Relaxed point defects in Zr3Au4Sn4 (Immm)

Each is one defect in a periodic cell, named by the atoms that it adds and removes. Nearby atoms may have rearranged, and its site needn't be the most stable one. Unless it was free, the lattice is the bulk crystal's, which may come from another functional.

One Sn vacancy (Au20Sn19Zr15, net moment 0.4 μB), relaxed in r2SCAN:
54
Lattice="0 7.1939 -8.6345 7.6231 10.7909 -2.1586 7.6231 -10.7909 2.1586" pbc="T T T"
Sn 7.095 9.196 -8.905
Au 4.327 9.418 -8.892
Sn 11.687 10.791 -8.634
Sn 7.095 12.386 -8.364
Au 9.802 12.818 -8.265
Zr 8.125 7.285 -6.782
Sn 5.089 7.287 -6.746
Sn 11.084 7.607 -6.655
Zr 9.015 10.437 -6.647
Zr 7.105 0 -6.476
Zr 9.761 3.812 -6.483
Zr 5.967 3.889 -6.531
Au 2.678 5.007 -6.485
Au 12.481 5.287 -6.26
Zr 5.838 10.482 -6.301
Au 11.95 1.373 -6.218
Au 9.526 0.556 -5.144
Sn 7.918 -2.302 -4.456
Au 5.382 1.597 -4.488
Au 4.587 5.695 -4.519
Sn 7.895 2.552 -4.417
Sn 7.436 5.553 -4.395
Au 10.581 -1.874 -4.349
Au 5.431 -1.343 -4.327
Sn 12.076 3.36 -4.299
Au 10.203 5.61 -4.306
Au 10.203 8.778 -4.329
Sn 7.436 8.835 -4.24
Sn 7.895 11.836 -4.218
Sn 7.637 -5.26 -4.058
Au 4.587 8.693 -4.115
Sn 3.237 3.281 -3.964
Zr 7.743 0.127 -2.546
Sn 10.86 0.316 -2.512
Zr 5.838 3.906 -2.334
Zr 5.953 -3.597 -2.159
Zr 9.619 -3.597 -2.159
Sn 4.452 0.237 -2.177
Au 13.005 2 -1.988
Zr 9.015 3.951 -1.988
Sn 5.089 7.101 -1.889
Zr 8.125 7.103 -1.853
Zr 7.743 -7.32 -1.771
Au 1.903 3.041 -1.332
Au 9.802 1.57 -0.369
Sn 7.637 -1.934 -0.259
Au 4.858 -1.69 -0.216
Au 5.431 -5.851 0.01
Au 10.581 -5.32 0.032
Au 10.301 -1.41 0.01
Zr 2.138 -0.215 0.007
Sn 7.918 -4.892 0.139
Zr 13.59 -0.292 0.055
Sn 3.461 -4.01 0.179
